Relaxed structures from a DFT study of hexafluorobutadiene adsorbed on bare AlN(10-10)

They can include metastable forms and reference structures, such as a clean host or a free molecule. Learned potentials proposed many of the starting structures, and made any amorphous part.

A slab (Al48C4F6N48), relaxed in r2SCAN+rVV10 with the first 48 atoms held:
106
Lattice="10.556 0 0 -4.6852 8.7729 0 0 0 30" pbc="T T F"
N 8.3 0.931 5.001
N 0.482 2.393 5
N 3.22 3.856 5
N 5.958 5.318 5
N -1.861 6.78 5
N 0.877 8.242 5
Al 1.306 0.851 5.201
Al 4.044 2.313 5.201
Al 6.782 3.775 5.202
Al -1.037 5.237 5.201
Al 1.701 6.699 5.201
Al 4.439 8.161 5.201
Al 6.656 0.716 5.763
N 3.024 0.928 5.84
Al -1.162 2.178 5.763
N 5.762 2.39 5.841
Al 1.576 3.64 5.763
N -2.057 3.853 5.841
Al 4.313 5.102 5.763
N 0.681 5.315 5.84
Al -3.505 6.564 5.763
N 3.419 6.777 5.84
Al -0.767 8.026 5.763
N -4.399 8.239 5.84
N 6.92 0.221 7.64
N -0.898 1.683 7.64
N 1.84 3.146 7.64
N 4.577 4.608 7.64
N -3.241 6.07 7.64
N -0.503 7.532 7.64
Al -0.009 0.019 7.68
Al 2.728 1.482 7.68
Al 5.466 2.944 7.681
Al -2.352 4.406 7.681
Al 0.386 5.868 7.68
Al 3.123 7.33 7.68
Al 5.277 0.003 8.512
N 1.644 0.218 8.535
Al 8.015 1.465 8.512
N 4.381 1.681 8.535
Al 0.197 2.927 8.512
N 7.119 3.143 8.536
Al 2.934 4.389 8.512
N -0.699 4.605 8.535
Al 5.673 5.851 8.512
N 2.038 6.067 8.535
Al -2.146 7.314 8.512
N 4.777 7.529 8.535
Al 1.364 0.74 10.332
N 8.291 0.947 10.333
Al 4.109 2.191 10.344
N 0.467 2.411 10.321
Al 6.84 3.661 10.347
N 3.212 3.868 10.323
Al -0.978 5.126 10.341
N 5.954 5.347 10.333
Al 1.76 6.59 10.339
N -1.871 6.799 10.316
Al 4.503 8.043 10.346
N 0.864 8.264 10.318
Al 6.63 0.741 11.199
N 2.993 0.943 11.218
Al -1.187 2.221 11.18
N 5.749 2.411 11.212
Al 1.553 3.679 11.168
N -2.073 3.882 11.217
Al 4.296 5.137 11.18
N 0.67 5.337 11.2
Al -3.499 6.598 11.207
N 3.405 6.801 11.207
Al -0.784 8.049 11.193
N -4.394 8.271 11.231
N 6.927 0.192 13.038
Al 2.79 1.483 13.031
N -0.877 1.669 13.034
N 1.84 3.115 13.005
N 4.594 4.571 13.015
N -3.215 6.064 13.046
N -0.485 7.518 12.975
Al 5.824 8.747 13.044
Al 5.482 2.89 13.089
Al 8.209 4.373 13.091
Al 0.411 5.85 13.063
Al 3.133 7.289 13.085
Al 7.949 1.574 13.67
Al 0.127 3.078 13.669
Al 2.876 4.492 13.654
Al 5.618 5.95 13.661
Al 5.222 0.07 13.766
N 4.388 1.644 13.834
N -0.7 4.622 13.843
N 2.052 6.032 13.835
N 4.787 7.492 13.821
N 1.646 0.202 13.893
N 7.127 3.119 13.852
Al -2.067 7.265 13.883
C 1.644 0.264 15.313
F 0.449 8.18 15.594
F 1.891 1.586 15.737
C -2.019 7.967 15.828
F 0.419 0.009 15.855
C -0.765 8.548 16.288
F -2.597 7.207 16.861
C 4.18 0.582 17.308
F 5.369 0.999 17.649
F 3.25 1.032 18.101

A slab (Al48C4F6N48), relaxed in r2SCAN+rVV10 with the first 48 atoms held:
106
Lattice="10.556 0 0 -4.6852 8.7729 0 0 0 30" pbc="T T F"
N 8.3 0.931 5.001
N 0.482 2.393 5
N 3.22 3.856 5
N 5.958 5.318 5
N -1.861 6.78 5
N 0.877 8.242 5
Al 1.306 0.851 5.201
Al 4.044 2.313 5.201
Al 6.782 3.775 5.202
Al -1.037 5.237 5.201
Al 1.701 6.699 5.201
Al 4.439 8.161 5.201
Al 6.656 0.716 5.763
N 3.024 0.928 5.84
Al -1.162 2.178 5.763
N 5.762 2.39 5.841
Al 1.576 3.64 5.763
N -2.057 3.853 5.841
Al 4.313 5.102 5.763
N 0.681 5.315 5.84
Al -3.505 6.564 5.763
N 3.419 6.777 5.84
Al -0.767 8.026 5.763
N -4.399 8.239 5.84
N 6.92 0.221 7.64
N -0.898 1.683 7.64
N 1.84 3.146 7.64
N 4.577 4.608 7.64
N -3.241 6.07 7.64
N -0.503 7.532 7.64
Al -0.009 0.019 7.68
Al 2.728 1.482 7.68
Al 5.466 2.944 7.681
Al -2.352 4.406 7.681
Al 0.386 5.868 7.68
Al 3.123 7.33 7.68
Al 5.277 0.003 8.512
N 1.644 0.218 8.535
Al 8.015 1.465 8.512
N 4.381 1.681 8.535
Al 0.197 2.927 8.512
N 7.119 3.143 8.536
Al 2.934 4.389 8.512
N -0.699 4.605 8.535
Al 5.673 5.851 8.512
N 2.038 6.067 8.535
Al -2.146 7.314 8.512
N 4.777 7.529 8.535
Al 1.392 0.747 10.345
N 8.272 0.967 10.336
Al 4.097 2.196 10.325
N 0.466 2.408 10.33
Al 6.846 3.662 10.325
N 3.216 3.868 10.315
Al -1.003 5.11 10.344
N 5.952 5.325 10.314
Al 1.726 6.601 10.312
N -1.864 6.806 10.338
Al 4.511 8.085 10.308
N 0.863 8.288 10.341
N 3.408 6.807 11.084
Al 9.363 2.196 11.236
N 5.735 2.433 11.219
Al 1.574 3.66 11.2
Al 4.279 5.171 11.152
N 0.659 5.308 11.163
Al 7.038 6.566 11.211
Al -0.763 8.068 11.25
N -4.381 8.244 11.167
Al 6.646 0.741 11.3
N 3.037 0.989 11.288
N 8.442 3.868 11.286
Al 5.346 3.16 12.856
Al 3.204 7.213 12.865
N 6.981 0.141 13.045
N -0.819 1.622 13.002
N 1.852 3.197 13.045
N 4.478 4.804 13.001
Al 0.312 5.721 12.97
N -0.483 7.452 13.025
Al -4.528 8.764 12.972
Al 2.712 1.505 13.138
Al 8.186 4.386 13.147
N 7.269 6.063 13.064
Al 0.136 2.998 13.708
N 1.923 6.221 13.747
Al -2.162 7.392 13.722
N 4.723 7.719 13.79
N 1.723 0.19 13.867
N -0.728 4.531 13.87
Al 8.492 0.66 14.028
N 4.368 2.016 13.988
N 6.86 3.21 13.966
Al 2.805 4.6 13.955
Al 5.575 6.064 13.978
Al 1.046 7.916 14.02
C 4.974 2.194 15.09
C 6.427 2.697 15.075
F 3.029 4.105 15.526
F 5.88 5.523 15.524
F 0.737 8.384 15.58
C 8.271 1.407 15.866
C 7.271 2.268 16.176
F 4.484 1.915 16.257
F 8.922 0.863 16.904
F 6.875 2.522 17.415
